Relaxed structures from a DFT study of the gas-phase reaction Si(CH3)2(N(CH3)2)2 + cyclo[OSiH2OSiH2OSiH2] → Si(CH3)2(N(CH3)2)(OSiH2OSiH2OSiH2N(CH3)2); second reactant: a molecular model of a siloxane ring of three Si, surface modeled: silica

They can include metastable forms and fragments. Learned potentials proposed many of the starting structures.

The reactants' complex (6 C, 24 H, 2 N, 3 O and 4 Si atoms, singlet), relaxed in ωB97X-D3(BJ):
39
pbc="F F F"
C -0.699 0.74 2.124
H 0.371 0.629 2.384
H -1.152 -0.259 2.123
H -1.178 1.328 2.928
N -0.887 1.396 0.843
C -0.385 2.757 0.836
H 0.709 2.795 1.002
H -0.601 3.252 -0.121
H -0.865 3.353 1.633
Si -1.313 0.553 -0.584
C -2.411 -0.897 -0.19
H -1.9 -1.701 0.352
H -3.251 -0.539 0.426
H -2.837 -1.318 -1.114
C -2.26 1.702 -1.718
H -1.733 2.634 -1.966
H -2.499 1.194 -2.666
H -3.213 1.975 -1.238
N 0.128 -0.013 -1.518
C 0.739 1.079 -2.287
H 0.125 1.367 -3.157
H 1.73 0.764 -2.655
H 0.881 1.961 -1.648
C -0.167 -1.144 -2.407
H -0.947 -0.896 -3.15
H 0.747 -1.43 -2.952
H -0.495 -2.007 -1.815
O 3.121 -1.078 0.841
Si 3.192 -1.409 2.425
H 3.153 -0.174 3.25
H 4.415 -2.188 2.73
O 1.86 -2.31 2.809
Si 0.704 -2.737 1.731
H -0.611 -2.75 2.415
H 1 -4.081 1.175
O 0.635 -1.648 0.514
Si 1.797 -0.644 -0.135
H 1.727 0.79 0.217
H 2.372 -1.045 -1.438
